Relaxed point defects in SrBi2O4 (C2/m)

Each is one defect in a periodic cell, named by the atoms that it adds and removes. Nearby atoms may have rearranged, and its site needn't be the most stable one. Unless it was free, the lattice is the bulk crystal's, which may come from another functional.

Ge in place of one Bi atom (Bi15GeO32Sr8, atomic moments summing to 0.7 μB), loosely relaxed in HSE06:
56
Lattice="0.4813 -8.6559 -5.9718 -0.4813 -8.6559 5.9718 -9.1273 -2.164 -6.1495" pbc="T T T"
Sr -3.999 -8.688 -7.622
Bi -7.159 -15.112 -7.201
Bi -7.158 -6.534 -7.206
O -5.281 -10.827 -6.93
O -5.169 -6.522 -6.946
Ge -7.036 -10.822 -6.778
O -7.392 -12.8 -6.557
O -7.375 -8.839 -6.554
O -7.377 -4.36 -6.587
O -1.269 -10.817 -5.596
O -3.498 -12.963 -5.185
O -3.499 -8.679 -5.192
O -7.545 -15.102 -5.106
O -7.544 -6.538 -5.11
O -7.467 -2.166 -5.098
O -7.352 -10.82 -4.942
Bi -1.501 -8.66 -4.949
Bi -7.801 -17.323 -4.478
Sr -4.704 -15.144 -4.511
Sr -4.677 -10.819 -4.475
Sr -4.679 -6.488 -4.52
Bi -7.792 -4.324 -4.478
Bi -7.818 -12.98 -4.446
Bi -7.815 -8.657 -4.444
O -5.946 -17.263 -3.675
O -5.928 -4.381 -3.689
O -5.976 -13.038 -3.584
O -5.971 -8.595 -3.588
O -3.174 -15.144 -2.551
O -3.135 -10.824 -2.551
O -3.162 -6.485 -2.553
O -3.23 -2.166 -2.518
Bi -1.322 -15.155 -1.716
Bi -1.279 -10.79 -1.704
Bi -1.306 -6.498 -1.712
Bi -1.355 -2.169 -1.721
Sr -4.405 -12.997 -1.65
Sr -4.414 -8.634 -1.643
Sr -4.472 -4.307 -1.647
Bi -7.62 -10.826 -1.253
O -1.638 -17.316 -1.104
O -1.587 -12.978 -1.101
O -1.687 -8.647 -1.106
O -1.64 -4.326 -1.1
O -5.627 -10.823 -1.015
O -5.651 -6.461 -0.967
O -7.847 -8.63 -0.612
O -1.787 -15.148 0.369
O -1.72 -10.81 0.389
O -1.765 -6.484 0.38
O -3.946 -12.964 0.77
O -3.969 -8.663 0.796
Bi -1.95 -12.983 1.02
Bi -1.973 -8.646 1.026
Bi -1.98 -4.32 1.028
Sr -5.189 -10.826 1.432

Ge in place of one Bi atom (Bi15GeO32Sr8, charge -1), loosely relaxed in HSE06:
56
Lattice="0.4813 -8.6559 -5.9718 -0.4813 -8.6559 5.9718 -9.1273 -2.164 -6.1495" pbc="T T T"
Sr -4.058 -8.693 -7.594
Bi -7.173 -15.147 -7.159
Bi -7.173 -6.497 -7.161
Ge -7.084 -10.858 -7.071
O -5.285 -10.838 -6.963
O -5.164 -6.448 -6.947
O -7.25 -12.99 -6.539
O -7.245 -8.641 -6.546
O -7.446 -4.309 -6.514
O -1.305 -10.818 -5.585
O -3.506 -12.986 -5.177
O -3.514 -8.661 -5.186
O -7.417 -10.822 -5.145
O -7.531 -15.156 -5.037
O -7.53 -6.477 -5.037
O -7.436 -2.164 -5.043
Bi -1.521 -8.659 -4.94
Sr -4.729 -15.155 -4.503
Bi -7.796 -12.945 -4.495
Sr -4.751 -10.823 -4.543
Bi -7.789 -8.692 -4.509
Sr -4.71 -6.477 -4.516
Bi -7.803 -17.346 -4.395
Bi -7.795 -4.298 -4.394
O -5.92 -17.272 -3.659
O -5.903 -4.37 -3.668
O -5.964 -12.973 -3.59
O -5.96 -8.662 -3.596
O -3.162 -15.144 -2.556
O -3.119 -10.824 -2.585
O -3.147 -6.484 -2.571
O -3.21 -2.168 -2.519
Bi -1.313 -15.158 -1.707
Sr -4.398 -12.972 -1.664
Bi -1.274 -10.776 -1.704
Sr -4.416 -8.662 -1.652
Bi -1.304 -6.512 -1.698
Bi -1.345 -2.173 -1.702
Sr -4.512 -4.308 -1.621
Bi -7.633 -10.824 -1.21
O -1.637 -17.317 -1.089
O -1.585 -12.976 -1.099
O -1.738 -8.649 -1.102
O -1.635 -4.331 -1.084
O -5.629 -10.825 -0.982
O -5.645 -6.531 -0.968
O -7.911 -8.675 -0.541
O -1.79 -15.147 0.377
O -1.73 -10.809 0.387
O -1.764 -6.49 0.392
O -3.944 -12.961 0.765
O -3.978 -8.666 0.802
Bi -1.951 -12.983 1.023
Bi -1.984 -8.649 1.037
Bi -1.99 -4.324 1.039
Sr -5.202 -10.826 1.461

La in place of one Sr atom (Bi40LaO80Sr19, charge +1), loosely relaxed in r2SCAN+rVV10:
140
Lattice="9.6086 10.8199 0.1777 -9.6086 10.8199 -0.1777 -0.9625 -8.6559 11.9435" pbc="T T T"
O -1.784 2.168 0.439
O -1.852 6.501 0.419
O -1.786 10.82 0.424
O -1.854 15.139 0.419
O 7.822 8.654 0.615
O -4.032 4.325 0.821
O -4.022 8.739 0.817
O -4.021 12.902 0.818
O -7.899 10.82 0.867
O 1.695 4.307 1.049
O 5.577 6.497 0.993
O 1.635 8.648 1.04
O 5.586 10.821 0.995
O 1.634 12.993 1.041
O 1.693 17.335 1.05
Bi -2.027 4.327 1.109
Bi -1.998 8.658 1.093
Bi -1.997 12.981 1.095
Bi -2.027 17.315 1.106
Bi 7.59 10.821 1.287
Sr -5.209 6.493 1.453
Bi -8.307 8.658 1.474
La -5.209 10.821 1.474
Sr 4.402 4.331 1.628
Sr 4.376 8.66 1.633
Sr 4.374 12.98 1.637
Bi 1.306 2.165 1.65
Bi 1.3 6.482 1.651
Bi 1.286 10.82 1.651
Bi 1.299 15.159 1.651
O -6.431 8.748 2.35
O 3.18 2.073 2.53
O 3.123 6.485 2.591
O 3.113 10.819 2.59
O 3.121 15.158 2.591
O -3.622 10.821 3.288
O -3.589 2.166 3.362
O -3.6 6.502 3.362
O -3.601 15.141 3.364
O 6.019 8.653 3.539
Bi -1.769 2.165 4.312
Sr -4.853 4.324 4.321
Bi -1.774 6.501 4.306
Bi -1.796 10.822 4.3
Bi -1.775 15.143 4.309
Sr -4.874 8.618 4.366
Sr -4.875 13.026 4.37
Sr 4.753 6.498 4.503
Bi 7.841 8.652 4.488
Sr 4.759 10.817 4.495
Bi -8.08 6.474 4.693
Bi 1.541 12.981 4.849
O -2.125 -0.001 4.92
Bi 1.55 -0.001 4.864
O -2.13 4.338 4.917
Bi 1.526 4.347 4.872
O -2.173 8.669 4.91
Bi 1.542 8.662 4.855
O -6.045 10.821 4.944
O -2.174 12.974 4.912
O -6.071 6.484 4.958
O 3.535 4.339 5.142
O 7.478 6.483 5.098
O 3.548 8.661 5.136
O 3.548 12.98 5.127
O -8.256 8.649 5.356
O 1.35 2.168 5.532
O 1.32 6.502 5.541
O 1.305 10.823 5.527
O 1.329 15.141 5.542
O -2.293 -2.168 6.396
O -2.301 2.169 6.397
O -2.3 6.504 6.391
O -2.34 10.821 6.375
O 7.312 4.319 6.574
O -4.513 -0.003 6.792
O -4.516 4.332 6.792
O -8.443 6.481 6.843
O -4.526 8.648 6.812
O 1.182 -0.001 7.01
O 5.083 2.175 6.993
O 1.155 4.338 7.018
O 5.093 6.491 6.968
O 1.175 8.667 7.012
O 1.17 12.98 7.004
Bi -2.504 -0.002 7.069
Bi -2.507 4.335 7.068
Bi -2.518 8.659 7.076
Bi -2.518 12.985 7.079
Bi 7.1 6.489 7.251
Sr -5.704 2.163 7.407
Sr -5.727 6.484 7.434
Bi -8.805 4.312 7.453
Bi 0.808 -2.166 7.619
Sr 3.891 0.002 7.614
Bi 0.807 2.166 7.618
Sr 3.883 4.342 7.622
Bi 0.801 6.509 7.631
Sr 3.895 8.653 7.6
Bi 0.804 10.826 7.625
O -6.984 4.298 8.413
O 2.625 -2.171 8.574
O 2.625 2.169 8.571
O 2.626 6.504 8.575
O 2.624 10.845 8.584
O -4.07 -2.166 9.333
O -4.086 2.164 9.347
O -4.071 6.489 9.332
O -4.073 10.821 9.343
O 5.533 4.333 9.526
Bi -2.249 -2.175 10.283
Sr -5.305 -0.015 10.264
Bi -2.248 2.163 10.269
Sr -5.306 4.339 10.268
Bi -2.251 6.501 10.283
Sr -5.335 8.661 10.292
Bi -2.245 10.821 10.284
Sr 4.271 2.166 10.473
Bi 7.363 4.33 10.463
Sr 4.271 6.492 10.477
Bi -8.52 2.164 10.647
Bi 1.084 -4.332 10.829
Bi 1.061 -0.002 10.832
Bi 1.06 4.33 10.834
Bi 1.081 8.661 10.829
O -2.608 -4.326 10.902
O -2.611 0.002 10.89
O -2.612 4.325 10.891
O -6.519 6.473 10.936
O -2.608 8.655 10.898
O -6.51 2.159 11.046
O 3.066 0.001 11.113
O 7.018 2.165 11.079
O 3.065 4.33 11.115
O 3.086 8.68 11.119
O -8.784 4.311 11.326
O 0.861 -2.179 11.508
O 0.842 2.164 11.506
O 0.859 6.508 11.508
O 0.804 10.838 11.5

La in place of one Sr atom (Bi16LaO32Sr7, charge +1), loosely relaxed in HSE06:
56
Lattice="0.4813 -8.6559 -5.9718 -0.4813 -8.6559 5.9718 -9.1273 -2.164 -6.1495" pbc="T T T"
Sr -3.943 -8.616 -7.569
Bi -7.145 -15.166 -7.183
Bi -7.14 -10.826 -7.188
Bi -7.149 -6.481 -7.185
O -5.136 -10.82 -6.979
O -5.148 -6.467 -6.961
O -7.432 -4.314 -6.55
O -7.303 -13 -6.535
O -7.321 -8.649 -6.541
O -1.348 -10.816 -5.601
O -3.524 -12.992 -5.147
O -7.496 -10.821 -5.066
O -3.519 -8.642 -5.148
O -7.442 -2.169 -5.062
O -7.449 -15.172 -5.044
O -7.449 -6.472 -5.046
Bi -1.52 -8.652 -4.933
Bi -7.8 -17.324 -4.451
Sr -4.708 -15.16 -4.523
Bi -7.802 -12.988 -4.459
Sr -4.72 -10.821 -4.529
Bi -7.805 -8.656 -4.46
Sr -4.716 -6.48 -4.519
Bi -7.814 -4.322 -4.453
O -5.918 -17.41 -3.64
O -5.98 -12.965 -3.558
O -5.983 -8.675 -3.561
O -5.926 -4.238 -3.648
O -3.186 -2.165 -2.656
O -3.163 -15.156 -2.574
O -3.161 -10.819 -2.566
O -3.161 -6.483 -2.585
Bi -1.325 -15.158 -1.702
Sr -4.375 -12.996 -1.673
Bi -1.313 -10.819 -1.711
Sr -4.376 -8.647 -1.671
Bi -1.332 -6.48 -1.698
Bi -1.347 -2.164 -1.705
Sr -4.429 -4.368 -1.597
Bi -7.604 -10.822 -1.229
O -1.675 -17.318 -1.099
O -1.645 -12.984 -1.096
O -1.646 -8.653 -1.098
O -1.687 -4.316 -1.1
O -5.624 -6.521 -0.992
O -5.602 -10.83 -0.879
O -7.872 -8.678 -0.567
O -1.808 -15.143 0.381
O -1.744 -10.817 0.385
O -1.841 -6.49 0.375
O -3.985 -12.893 0.802
O -3.986 -8.751 0.8
Bi -1.97 -12.976 1.028
Bi -1.971 -8.66 1.027
Bi -2.007 -4.329 1.038
La -5.199 -10.82 1.47

La in place of one Sr atom (Bi16LaO32Sr7, atomic moments summing to 0.6 μB), relaxed in HSE06:
56
Lattice="0.4813 -8.6559 -5.9718 -0.4813 -8.6559 5.9718 -9.1273 -2.164 -6.1495" pbc="T T T"
Sr -3.942 -8.618 -7.579
Bi -7.163 -15.167 -7.181
Bi -7.168 -10.827 -7.183
Bi -7.173 -6.481 -7.184
O -5.15 -10.819 -6.986
O -5.157 -6.464 -6.974
O -7.344 -13.003 -6.523
O -7.376 -8.65 -6.532
O -7.506 -4.313 -6.544
O -1.32 -10.816 -5.628
O -3.525 -12.993 -5.159
O -3.526 -8.64 -5.154
O -7.519 -10.824 -5.057
O -7.422 -2.172 -5.054
O -7.451 -15.179 -5.036
Bi -1.515 -8.655 -4.95
O -7.453 -6.471 -5.038
Sr -4.721 -15.161 -4.536
Sr -4.737 -10.823 -4.538
Sr -4.734 -6.477 -4.53
Bi -7.817 -17.33 -4.419
Bi -7.821 -12.997 -4.427
Bi -7.827 -8.654 -4.43
Bi -7.828 -4.323 -4.421
O -5.905 -17.409 -3.655
O -5.912 -4.248 -3.659
O -5.97 -12.964 -3.566
O -5.978 -8.686 -3.569
O -3.197 -2.162 -2.674
O -3.169 -15.156 -2.592
O -3.159 -10.817 -2.584
O -3.166 -6.478 -2.603
Bi -1.291 -10.818 -1.753
Bi -1.311 -15.161 -1.742
Sr -4.364 -12.999 -1.69
Sr -4.365 -8.648 -1.691
Bi -1.315 -6.475 -1.744
Bi -1.334 -2.16 -1.748
Sr -4.428 -4.365 -1.609
Bi -7.618 -10.824 -1.229
O -1.687 -17.318 -1.121
O -1.637 -12.984 -1.121
O -1.634 -8.652 -1.126
O -1.686 -4.314 -1.126
O -5.628 -6.527 -1.007
O -5.599 -10.832 -0.898
O -7.931 -8.685 -0.559
O -1.807 -6.488 0.344
O -1.773 -15.144 0.356
O -1.684 -10.817 0.362
O -3.982 -12.887 0.783
O -3.982 -8.76 0.777
Bi -1.955 -12.977 1.007
Bi -1.955 -8.66 1.002
Bi -1.996 -4.326 1.014
La -5.21 -10.82 1.451

Lu in place of one Sr atom (Bi16LuO32Sr7, charge +1), relaxed in r2SCAN+rVV10:
56
Lattice="0.4813 -8.6559 -5.9718 -0.4813 -8.6559 5.9718 -9.1273 -2.164 -6.1495" pbc="T T T"
Sr -3.924 -8.688 -7.627
Bi -7.112 -15.171 -7.189
Bi -7.09 -10.825 -7.243
Bi -7.114 -6.469 -7.2
O -5.09 -6.514 -7.051
O -5.094 -10.821 -6.919
O -7.245 -13 -6.551
O -7.266 -8.641 -6.564
O -7.283 -4.304 -6.563
O -1.343 -10.825 -5.597
O -8.096 -2.16 -5.304
O -3.543 -12.967 -5.172
O -3.553 -8.665 -5.174
O -7.538 -10.816 -5.098
O -7.307 -15.184 -5.017
O -7.308 -6.454 -5.028
Bi -1.53 -8.659 -4.911
Sr -4.668 -15.099 -4.556
Sr -4.675 -6.551 -4.561
Bi -7.788 -17.392 -4.479
Bi -7.785 -12.989 -4.468
Sr -4.73 -10.814 -4.507
Bi -7.801 -8.643 -4.481
Bi -7.8 -4.248 -4.489
O -5.925 -17.839 -3.696
O -5.934 -3.803 -3.703
O -5.97 -12.907 -3.507
O -5.997 -8.727 -3.506
O -3.178 -2.177 -2.731
O -3.133 -15.106 -2.631
O -3.148 -6.508 -2.632
O -3.21 -10.826 -2.495
Bi -1.327 -15.147 -1.672
Bi -1.318 -10.821 -1.685
Bi -1.338 -6.509 -1.682
Sr -4.407 -4.304 -1.664
Bi -1.343 -2.157 -1.711
Sr -4.4 -12.971 -1.595
Sr -4.407 -8.671 -1.593
Bi -7.611 -10.815 -1.289
O -1.745 -17.32 -1.115
O -1.693 -8.673 -1.057
O -5.568 -6.471 -1.07
O -1.692 -4.325 -1.108
O -1.672 -12.978 -1.046
O -5.659 -10.826 -0.645
O -7.728 -8.678 -0.571
O -1.901 -15.141 0.404
O -1.675 -10.821 0.446
O -1.957 -6.504 0.381
O -4.009 -12.811 0.889
O -4.014 -8.834 0.889
Bi -1.977 -12.971 1.1
Bi -1.979 -8.669 1.091
Bi -2.018 -4.337 1.053
Lu -5.05 -10.823 1.467

Lu in place of one Sr atom (Bi16LuO32Sr7, charge +1), loosely relaxed in HSE06:
56
Lattice="0.4813 -8.6559 -5.9718 -0.4813 -8.6559 5.9718 -9.1273 -2.164 -6.1495" pbc="T T T"
O -7.61 -10.818 -11.232
Sr -3.951 -8.688 -7.622
Bi -7.12 -10.827 -7.178
Bi -7.131 -15.169 -7.132
Bi -7.136 -6.476 -7.146
O -5.126 -6.514 -7.023
O -5.134 -10.823 -6.892
O -7.288 -13.003 -6.514
O -7.307 -8.645 -6.523
O -7.318 -4.31 -6.534
O -1.309 -10.822 -5.637
O -3.504 -12.964 -5.199
O -3.515 -8.665 -5.201
O -7.551 -10.819 -5.059
O -7.312 -15.189 -4.981
Bi -1.503 -8.656 -4.961
O -7.312 -6.455 -4.994
Sr -4.64 -15.089 -4.554
Sr -4.648 -6.561 -4.561
Sr -4.697 -10.812 -4.502
Bi -7.775 -4.245 -4.465
Bi -7.76 -17.398 -4.449
Bi -7.774 -12.991 -4.433
Bi -7.779 -8.647 -4.442
O -5.896 -17.824 -3.715
O -5.908 -3.822 -3.725
O -5.942 -12.908 -3.547
O -5.964 -8.729 -3.536
O -3.208 -2.175 -2.696
O -3.165 -15.113 -2.602
O -3.18 -6.503 -2.605
O -3.239 -10.823 -2.465
Bi -1.347 -15.147 -1.708
Bi -1.352 -10.818 -1.708
Bi -1.355 -6.506 -1.725
Sr -4.437 -4.303 -1.662
Bi -1.357 -2.155 -1.748
Sr -4.426 -12.972 -1.61
Sr -4.432 -8.669 -1.601
Bi -7.641 -10.818 -1.228
O -1.731 -17.317 -1.145
O -1.664 -12.975 -1.083
O -1.683 -8.666 -1.089
O -1.681 -4.321 -1.147
O -5.601 -6.473 -1.04
O -5.693 -10.828 -0.627
O -7.765 -8.679 -0.541
O -1.92 -6.501 0.34
O -1.867 -15.136 0.366
O -1.647 -10.817 0.414
O -3.972 -12.809 0.859
O -3.977 -8.836 0.863
Bi -1.952 -12.967 1.042
Bi -1.953 -8.668 1.039
Bi -1.992 -4.334 0.989
Lu -5.04 -10.825 1.471

Lu in place of one Sr atom (Bi16LuO32Sr7, atomic moments summing to 0.6 μB), loosely relaxed in HSE06:
56
Lattice="0.4813 -8.6559 -5.9718 -0.4813 -8.6559 5.9718 -9.1273 -2.164 -6.1495" pbc="T T T"
O -7.607 -10.822 -11.213
Sr -3.925 -8.688 -7.638
Bi -7.133 -10.828 -7.178
Bi -7.153 -15.158 -7.131
Bi -7.156 -6.485 -7.146
O -5.135 -6.525 -7.028
O -5.134 -10.821 -6.91
O -7.324 -12.998 -6.507
O -7.369 -8.648 -6.518
O -7.368 -4.316 -6.531
O -1.255 -10.822 -5.674
O -3.482 -12.961 -5.213
O -3.497 -8.671 -5.216
O -7.321 -15.186 -4.977
O -7.533 -10.818 -5.05
Bi -1.47 -8.661 -4.984
O -7.319 -6.462 -4.989
Sr -4.651 -15.065 -4.566
Sr -4.652 -6.581 -4.574
Sr -4.694 -10.813 -4.519
Bi -7.787 -17.387 -4.433
Bi -7.781 -12.986 -4.408
Bi -7.79 -8.653 -4.416
Bi -7.796 -4.261 -4.444
O -5.91 -17.828 -3.712
O -5.914 -3.829 -3.721
O -5.92 -12.92 -3.558
O -5.941 -8.725 -3.555
O -3.222 -2.167 -2.708
O -3.187 -15.114 -2.609
O -3.198 -6.499 -2.613
O -3.268 -10.819 -2.463
Bi -1.341 -15.135 -1.75
Bi -1.343 -10.814 -1.768
Bi -1.349 -6.517 -1.761
Bi -1.336 -2.151 -1.808
Sr -4.416 -4.303 -1.675
Sr -4.426 -12.972 -1.601
Sr -4.43 -8.669 -1.595
O -1.696 -17.311 -1.173
Bi -7.678 -10.819 -1.225
O -1.66 -4.328 -1.18
O -1.681 -12.968 -1.11
O -1.695 -8.673 -1.116
O -5.614 -6.468 -1.046
O -5.717 -10.828 -0.632
O -7.825 -8.675 -0.541
O -1.821 -15.132 0.343
O -1.869 -6.503 0.324
O -1.592 -10.819 0.381
O -3.973 -12.795 0.861
O -3.981 -8.848 0.862
Bi -1.939 -12.961 1.023
Bi -1.944 -8.679 1.024
Bi -1.955 -4.332 0.958
Lu -5.062 -10.824 1.462

Ti in place of one Sr atom (Bi16O32Sr7Ti, charge +2), loosely relaxed in r2SCAN+rVV10:
56
Lattice="0.4813 -8.6559 -5.9718 -0.4813 -8.6559 5.9718 -9.1273 -2.164 -6.1495" pbc="T T T"
O -7.715 -10.799 -11.33
Sr -3.958 -8.729 -7.681
Bi -7.136 -15.157 -7.104
Bi -7.192 -10.826 -7.143
O -5.127 -6.558 -7.079
Bi -7.155 -6.47 -7.147
O -5.194 -10.785 -6.887
O -7.327 -8.628 -6.495
O -7.191 -4.277 -6.539
O -7.152 -12.995 -6.441
O -1.298 -10.833 -5.665
O -3.522 -12.876 -5.225
O -3.536 -8.743 -5.236
O -7.725 -10.803 -5.028
Bi -1.516 -8.657 -4.981
O -7.27 -6.411 -4.968
O -7.29 -15.214 -4.934
Sr -4.67 -14.896 -4.559
Sr -4.651 -6.699 -4.595
Sr -4.71 -10.805 -4.495
Bi -7.671 -4.174 -4.473
Bi -7.636 -17.472 -4.446
Bi -7.783 -12.994 -4.389
Bi -7.815 -8.607 -4.407
O -5.741 -18.091 -3.822
O -5.77 -3.589 -3.83
O -5.937 -12.859 -3.473
O -5.978 -8.75 -3.498
O -3.313 -2.182 -2.809
O -3.177 -15.08 -2.665
O -3.211 -6.548 -2.665
O -3.286 -10.821 -2.416
Bi -1.338 -10.832 -1.755
Bi -1.419 -2.164 -1.794
Bi -1.393 -15.123 -1.687
Bi -1.412 -6.541 -1.715
Sr -4.478 -4.253 -1.709
Sr -4.439 -12.962 -1.508
Sr -4.453 -8.67 -1.508
Bi -7.562 -10.807 -1.251
O -1.765 -17.321 -1.187
O -1.737 -4.338 -1.192
O -1.737 -12.948 -1.067
O -1.731 -8.716 -1.076
O -5.592 -6.442 -1.061
O -7.59 -8.689 -0.524
O -5.658 -10.839 -0.391
O -2.127 -6.55 0.325
O -2.08 -15.109 0.357
O -1.337 -10.832 0.433
O -3.944 -12.491 0.909
O -3.925 -9.231 0.88
Bi -2.002 -4.354 0.966
Bi -1.929 -12.919 1.073
Bi -1.915 -8.74 1.06
Ti -4.973 -10.827 1.44

Ti in place of one Sr atom (Bi16O32Sr7Ti), loosely relaxed in r2SCAN+rVV10:
56
Lattice="0.4813 -8.6559 -5.9718 -0.4813 -8.6559 5.9718 -9.1273 -2.164 -6.1495" pbc="T T T"
O -7.751 -10.793 -11.357
Sr -3.894 -8.648 -7.598
Bi -7.118 -15.088 -7.335
Bi -7.045 -10.802 -7.306
Bi -7.169 -6.484 -7.1
O -5.051 -10.805 -6.946
O -5.126 -6.645 -6.892
O -7.317 -12.978 -6.669
O -7.294 -8.661 -6.529
O -6.847 -4.297 -6.398
O -3.234 -12.778 -5.468
O -7.203 -15.173 -5.153
O -7.473 -10.859 -5.127
O -3.427 -8.773 -5.106
Bi -1.371 -8.708 -4.867
O -7.364 -6.473 -4.914
O -3.623 -4.597 -4.919
Sr -4.507 -14.824 -4.756
Bi -7.969 -17.24 -4.658
Bi -7.776 -12.996 -4.508
Sr -4.675 -10.88 -4.532
Bi -7.824 -8.733 -4.464
Bi -7.752 -4.164 -4.498
Sr -4.682 -6.768 -4.449
O -6.159 -17.766 -3.658
O -5.961 -3.251 -3.723
O -5.913 -12.947 -3.581
O -5.994 -8.832 -3.534
O -3.226 -15.141 -2.591
O -2.963 -6.352 -2.556
O -3.418 -10.937 -2.378
Sr -4.246 -4.072 -2.003
Bi -1.375 -15.163 -1.68
Bi -1.526 -10.9 -1.569
Sr -4.506 -8.704 -1.59
Bi -1.153 -2.271 -1.581
Sr -4.614 -13.033 -1.357
Bi -1.28 -6.721 -1.445
O -5.565 -6.299 -1.384
Bi -7.648 -10.893 -1.291
O -1.777 -17.362 -1.065
O -1.841 -13.073 -0.95
O -2.009 -8.8 -0.898
O -0.823 -4.536 -0.774
O -7.829 -8.67 -0.708
O -5.725 -10.691 -0.374
O -1.569 -15.211 0.49
O -1.922 -10.939 0.54
O -2.045 -6.586 0.563
O -1.098 -2.209 0.615
O -4.424 -8.577 0.81
Bi -1.787 -4.402 1.138
Bi -2.103 -13.096 1.242
Bi -2.426 -8.881 1.286
Ti -5.501 -10.385 1.523
O -4.025 -10.468 2.552

Ti in place of one Sr atom (Bi16O32Sr7Ti, charge +1, atomic moments summing to 0.7 μB), loosely relaxed in r2SCAN+rVV10:
56
Lattice="0.4813 -8.6559 -5.9718 -0.4813 -8.6559 5.9718 -9.1273 -2.164 -6.1495" pbc="T T T"
Sr -3.842 -8.735 -7.804
Bi -7.044 -10.847 -7.28
Bi -7.115 -15.14 -7.176
Bi -7.155 -6.51 -7.214
O -5.129 -6.642 -7.127
O -5.046 -10.836 -6.946
O -7.302 -12.999 -6.573
O -7.294 -8.663 -6.574
O -7.056 -4.315 -6.507
O -8.193 -2.157 -5.398
O -3.442 -8.737 -5.3
O -3.379 -12.841 -5.228
O -7.471 -10.831 -5.115
O -7.25 -15.192 -4.999
O -7.41 -6.471 -5.049
Bi -1.428 -8.582 -4.923
Sr -4.622 -14.865 -4.566
Sr -4.668 -6.712 -4.606
Bi -7.921 -4.272 -4.576
Bi -7.682 -17.438 -4.531
Bi -7.81 -12.965 -4.469
Sr -4.706 -10.777 -4.524
Bi -7.807 -8.698 -4.479
O -5.874 -18.194 -3.776
O -6.002 -3.686 -3.662
O -5.98 -12.849 -3.513
O -5.962 -8.705 -3.54
O -3.425 -2.269 -3.276
O -3.135 -15.032 -2.568
O -3.145 -6.507 -2.629
O -3.376 -10.78 -2.414
Bi -1.469 -10.793 -1.653
Bi -1.294 -6.549 -1.731
Sr -4.308 -4.292 -1.719
Bi -1.348 -2.116 -1.689
Bi -1.334 -15.006 -1.6
Sr -4.501 -12.988 -1.533
Sr -4.495 -8.63 -1.463
Bi -7.531 -10.854 -1.266
O -1.667 -17.226 -1.107
O -5.579 -6.342 -1.113
O -1.618 -4.333 -1.137
O -1.876 -12.921 -0.956
O -1.775 -8.635 -1.037
O -7.541 -8.7 -0.579
O -5.637 -10.848 -0.35
O -1.656 -6.464 0.402
O -1.802 -15.073 0.515
O -1.85 -10.758 0.459
O -1.11 -2.17 0.483
O -4.256 -12.937 0.917
O -4.051 -8.381 0.924
Bi -1.847 -4.332 1.03
Bi -2.057 -8.594 1.14
Bi -2.213 -12.838 1.2
Ti -5.336 -11.096 1.558

Ti in place of one Sr atom (Bi16O32Sr7Ti, charge +2), loosely relaxed in HSE06:
56
Lattice="0.4813 -8.6559 -5.9718 -0.4813 -8.6559 5.9718 -9.1273 -2.164 -6.1495" pbc="T T T"
O -7.682 -10.802 -11.271
Sr -3.983 -8.733 -7.674
Bi -7.147 -15.148 -7.052
Bi -7.228 -10.825 -7.085
Bi -7.167 -6.478 -7.09
O -5.153 -6.558 -7.042
O -5.236 -10.785 -6.865
O -7.377 -8.628 -6.454
O -7.218 -4.281 -6.506
O -7.201 -12.995 -6.413
O -1.267 -10.833 -5.715
O -3.504 -8.748 -5.258
O -3.485 -12.874 -5.244
O -7.725 -10.804 -4.987
Bi -1.492 -8.664 -5.036
O -7.274 -15.218 -4.899
O -7.26 -6.413 -4.929
Sr -4.646 -14.874 -4.557
Sr -4.633 -6.727 -4.586
Sr -4.681 -10.805 -4.495
Bi -7.608 -17.471 -4.42
Bi -7.768 -12.993 -4.362
Bi -7.794 -8.611 -4.368
Bi -7.644 -4.176 -4.446
O -5.711 -18.082 -3.839
O -5.739 -3.593 -3.847
O -5.914 -12.85 -3.504
O -5.951 -8.762 -3.517
O -3.351 -2.177 -2.797
O -3.219 -15.093 -2.641
O -3.248 -6.545 -2.638
O -3.307 -10.819 -2.395
Bi -1.363 -10.828 -1.787
Bi -1.451 -2.166 -1.838
Bi -1.424 -15.126 -1.721
Bi -1.436 -6.538 -1.747
Sr -4.5 -4.248 -1.704
Sr -4.46 -12.959 -1.521
Sr -4.472 -8.672 -1.515
O -1.755 -17.322 -1.22
Bi -7.583 -10.81 -1.192
O -1.742 -4.335 -1.233
O -1.735 -12.947 -1.108
O -1.726 -8.713 -1.113
O -5.616 -6.443 -1.028
O -7.637 -8.689 -0.498
O -5.677 -10.839 -0.364
O -2.038 -15.107 0.329
O -2.08 -6.548 0.298
O -1.304 -10.83 0.384
O -3.913 -12.463 0.881
O -3.901 -9.246 0.856
Bi -1.972 -4.347 0.908
Bi -1.914 -12.906 1.015
Bi -1.903 -8.754 1.006
Ti -4.974 -10.824 1.439
